Relaxed crystal structures

K2Sn2O3 (Pmmn), relaxed in r2SCAN:
{"group": "Pmmn", "origin": 2, "cell": {"a": 5.977, "b": 8.422, "c": 5.842}, "sites": [["K", "2a", 0.25, 0.25, 0.77], ["K", "2b", 0.25, 0.75, 0.7702], ["Sn", "4e", 0.25, 0.9913, 0.2405], ["O", "4c", 0, 0, 0], ["O", "2b", 0.25, 0.75, 0.2844]]}

CdSn2Se3 (P-3m1), relaxed in r2SCAN:
{"group": "P-3m1", "cell": {"a": 4.199, "c": 10.177}, "sites": [["Cd", "1a", 0, 0, 0], ["Se", "2d", "1/3", "2/3", 0.1526], ["Sn", "2d", "1/3", "2/3", 0.6725], ["Se", "1b", 0, 0, 0.5]]}

CdSnP2 (Pmc21), relaxed in LDA:
{"group": "Pmc2_1", "cell": {"a": 4.054, "b": 7.129, "c": 6.736}, "sites": [["Cd", "2a", 0, 0.3277, 0], ["Sn", "2b", 0.5, 0.8395, -0.0054], ["P", "2a", 0, 0.3377, 0.3737], ["P", "2b", 0.5, 0.8336, 0.3666]]}

CdSnP2 (I-42d), relaxed in LDA:
{"group": "I-42d", "cell": {"a": 5.828, "c": 11.478}, "sites": [["Cd", "4a", 0, 0, 0], ["Sn", "4b", 0, 0, 0.5], ["P", "8d", 0.2523, 0.25, 0.125]]}

Cd2SnSe3 (R3m), relaxed in LDA:
{"group": "R3m", "cell": {"a": 4.209, "c": 31.768}, "sites": [["Se", "3a", 0, 0, 0], ["Cd", "3a", 0, 0, 0.6987], ["Se", "3a", 0, 0, 0.7803], ["Cd", "3a", 0, 0, 0.4751], ["Se", "3a", 0, 0, 0.557], ["Sn", "3a", 0, 0, 0.2678]]}

Na2Sn2O3 (Pmn21), relaxed in r2SCAN:
{"group": "Pmn2_1", "cell": {"a": 8.027, "b": 5.83, "c": 5.271}, "sites": [["Na", "2a", 0, 0.7019, 0.39], ["Na", "2a", 0, 0.2988, 0.8792], ["Sn", "4b", 0.2486, 0.2152, 0.3816], ["O", "4b", 0.2477, 0.1204, 0.0036], ["O", "2a", 0, 0.7068, 0.9091]]}

Cs2Sn2O3 (R-3m), relaxed in LDA:
{"group": "R-3m", "cell": {"a": 6.135, "c": 15.51}, "sites": [["Cs", "3a", 0, 0, 0], ["Cs", "3b", 0, 0, 0.5], ["Sn", "6c", 0, 0, 0.2671], ["O", "9e", 0.5, 0, 0]]}

Cs2Sn2O3 (Pmmn), relaxed in LDA:
{"group": "Pmmn", "origin": 2, "cell": {"a": 6.145, "b": 8.634, "c": 6.329}, "sites": [["Cs", "2a", 0.25, 0.25, 0.7466], ["Cs", "2b", 0.25, 0.75, 0.7399], ["Sn", "4e", 0.25, 0.9853, 0.2125], ["O", "4c", 0, 0, 0], ["O", "2b", 0.25, 0.75, 0.2446]]}
